Relaxed surfaces of TiPtO4 (Cmmm)

Miller indices refer to the conventional cell with roughly a = 6.5 Å, b = 6.5 Å, c = 3.1 Å. A slab's termination, or an adsorbate's site, needn't be the most stable one. Unless it was free, the lattice is the bulk crystal's, which may come from another functional.

A (010) slab (20 O, 5 Pt and 5 Ti atoms), relaxed in r2SCAN:
30
Lattice="3.0699 0 0 0 6.4322 0 0 0 30.2159" pbc="T T F"
O 0 0 7.316
O 1.535 2.016 8.503
O 1.535 4.416 8.503
Pt 1.535 0 8.55
Ti 0 3.216 8.75
O 0 0 9.9
O 0 3.216 10.587
Ti 0 0 11.81
O 1.535 1.229 11.865
Pt 1.535 3.216 11.881
O 1.535 5.203 11.865
O 0 3.216 13.13
O 0 0 13.825
Pt 1.535 0 15.108
O 1.535 1.997 15.108
Ti 0 3.216 15.108
O 1.535 4.436 15.108
O 0 0 16.391
O 0 3.216 17.086
Pt 1.535 3.216 18.335
Ti 0 0 18.406
O 1.535 1.229 18.35
O 1.535 5.203 18.35
O 0 3.216 19.629
O 0 0 20.316
Ti 0 3.216 21.466
Pt 1.535 0 21.665
O 1.535 2.016 21.713
O 1.535 4.416 21.713
O 0 0 22.9

A (130) slab (20 O, 5 Pt and 5 Ti atoms), relaxed in r2SCAN with the first 12 atoms held:
30
Lattice="3.0699 0 0 0 10.1784 0 0 0 25.5167" pbc="T T F"
O 1.535 1.16 11.241
O 0 6.724 11.447
Ti 0 0 11.631
O 0 3.455 11.815
O 1.535 9.018 12.021
Pt 1.535 7.13 12.655
O 1.535 5.241 13.29
O 0 0.627 13.496
Ti 0 4.081 13.68
O 0 7.536 13.863
O 1.535 2.921 14.069
Pt 1.535 1.032 14.704
O 0 10.033 7.323
Pt 1.535 9.895 8.472
O 1.535 7.013 9.007
O 0 2.635 9.41
Ti 0 6.148 9.621
O 0 9.724 9.717
O 1.535 4.861 9.9
Pt 1.535 3.034 10.575
O 1.535 9.356 15.434
O 0 4.742 15.52
Ti 0 8.105 15.614
O 0 1.407 15.926
O 1.535 7.122 16.209
Pt 1.535 5.159 16.784
O 1.535 3.333 17.441
Ti 0 2.024 17.707
O 0 5.582 17.941
O 1.535 1.153 18.309

A (110) slab (12 O, 3 Pt and 3 Ti atoms), relaxed in r2SCAN with the first 6 atoms held:
18
Lattice="3.0699 0 0 0 4.5665 0 0 0 27.8823" pbc="T T F"
O 1.535 0.898 11.916
Ti 0 0.036 12.785
O 1.535 3.741 13.654
O 0 1.433 14.171
Pt 1.535 2.338 15.068
O 0 3.242 15.966
O 1.535 0.631 7.271
Ti 0 0.14 8.199
O 1.535 3.609 9.003
O 0 1.413 9.557
Pt 1.535 2.314 10.468
O 0 3.219 11.352
O 1.535 0.911 16.476
Ti 0 0.117 17.355
O 1.535 3.741 18.218
O 0 1.47 18.705
Pt 1.535 2.399 19.639
O 0 3.047 20.658

A (100) slab (20 O, 5 Pt and 5 Ti atoms), relaxed in r2SCAN:
30
Lattice="3.0699 0 0 0 6.4836 0 0 0 30.0125" pbc="T T F"
O 1.535 0 7.395
Ti 0 0 8.422
O 0 2.008 8.448
O 0 4.476 8.448
Pt 1.535 3.242 8.589
O 1.535 0 9.811
O 1.535 3.242 10.552
Pt 1.535 0 11.758
O 0 1.278 11.772
Ti 0 3.242 11.811
O 0 5.206 11.772
O 1.535 3.242 13.005
O 1.535 0 13.784
Ti 0 0 15.006
O 0 1.973 15.006
Pt 1.535 3.242 15.006
O 0 4.511 15.006
O 1.535 0 16.228
O 1.535 3.242 17.008
O 0 1.278 18.24
Ti 0 3.242 18.202
O 0 5.206 18.24
Pt 1.535 0 18.254
O 1.535 3.242 19.461
O 1.535 0 20.201
Pt 1.535 3.242 21.423
Ti 0 0 21.591
O 0 2.008 21.565
O 0 4.476 21.565
O 1.535 0 22.618
